Relaxed structures: Al0.3125Ga0.6875As/In0.25Ga0.75As0.75P0.25 on GaAs(001)

Each layer is strained to the substrate's lattice, and an alloy is one quasirandom cell.

A superlattice of the two layers (Al9As41Ga35In4P7), relaxed in r2SCAN:
96
Lattice="7.9917 0 0 0 7.9917 0 0 0 34.2525" pbc="T T T"
Al 0.011 4.005 0.602
Al 0 7.981 0.616
Ga 3.985 4.004 0.681
Al 3.999 7.98 0.707
As 1.976 4.001 2.079
As 6.017 3.998 2.058
As 1.977 7.986 2.079
As 6.019 7.988 2.079
Ga 1.989 1.998 3.503
Al 6.005 2.002 3.492
Ga 1.989 5.993 3.509
Ga 6.005 5.988 3.5
As 4.001 1.999 4.911
As 7.988 2.001 4.933
As 3.999 5.993 4.917
As 7.99 5.992 4.938
Ga 3.995 0 6.341
Ga 3.994 3.996 6.342
Ga 0.001 0 6.355
Ga 0.002 3.996 6.358
As 2.003 0.003 7.776
As 5.99 0 7.773
As 2.001 3.994 7.775
As 5.991 3.996 7.772
Al 1.998 2.001 9.201
Ga 5.991 1.999 9.197
Ga 1.999 5.992 9.194
Ga 5.992 5.992 9.196
As 0 1.999 10.627
As 3.995 1.997 10.625
As 0 5.995 10.627
As 3.996 5.996 10.625
Al 3.998 0.001 12.049
Al 7.983 3.997 12.05
Al 7.99 0.001 12.052
Ga 4 3.997 12.052
As 2.003 0.003 13.469
As 5.989 0.005 13.472
As 1.995 3.993 13.468
As 5.994 3.992 13.492
Ga 2.004 2 14.904
Al 5.985 1.987 14.915
Ga 2.005 5.992 14.89
Ga 5.987 6.004 14.906
As 0.004 1.983 16.321
As 3.99 1.998 16.349
As 0.009 6.007 16.306
As 3.988 5.994 16.334
Ga 0.002 4.003 17.701
Ga 3.996 4.004 17.773
Ga 0.048 7.983 17.763
Ga 3.945 7.985 17.77
P 1.997 7.979 19.144
As 5.993 7.978 19.139
As 1.961 4.011 19.15
As 6.034 4.011 19.164
Ga 1.951 1.951 20.498
Ga 6.049 1.983 20.546
Ga 1.952 6.044 20.552
Ga 6.046 6.012 20.602
P 0.02 1.899 21.881
As 3.986 2.061 21.868
As 3.985 5.92 21.954
P 0.021 6.111 21.957
In 0.008 3.973 23.343
Ga 0.048 0.05 23.378
Ga 3.988 3.947 23.403
In 3.96 0.034 23.471
P 1.882 0.097 24.895
As 6.115 0.092 24.899
As 2.077 3.902 24.901
As 5.914 3.904 24.901
Ga 1.984 1.951 26.367
Ga 5.999 1.988 26.42
In 1.986 6.037 26.375
In 5.995 6.001 26.432
As 0.015 2.001 27.847
As 3.975 1.957 27.845
As 0.017 5.992 28.036
As 3.971 6.022 28.036
Ga 3.981 3.948 29.325
Ga 0.014 3.95 29.337
Ga 0.044 0.044 29.359
Ga 3.946 0.041 29.406
As 6.001 3.965 30.741
P 1.976 0.029 30.762
As 6.011 0.029 30.757
As 1.991 3.965 30.762
Ga 1.954 6.038 32.111
Ga 6.041 5.991 32.14
Ga 1.952 1.953 32.165
Ga 6.041 1.999 32.197
P 0.01 5.999 33.511
As 3.989 6.005 33.513
P 0.009 1.991 33.553
As 3.989 1.984 33.553
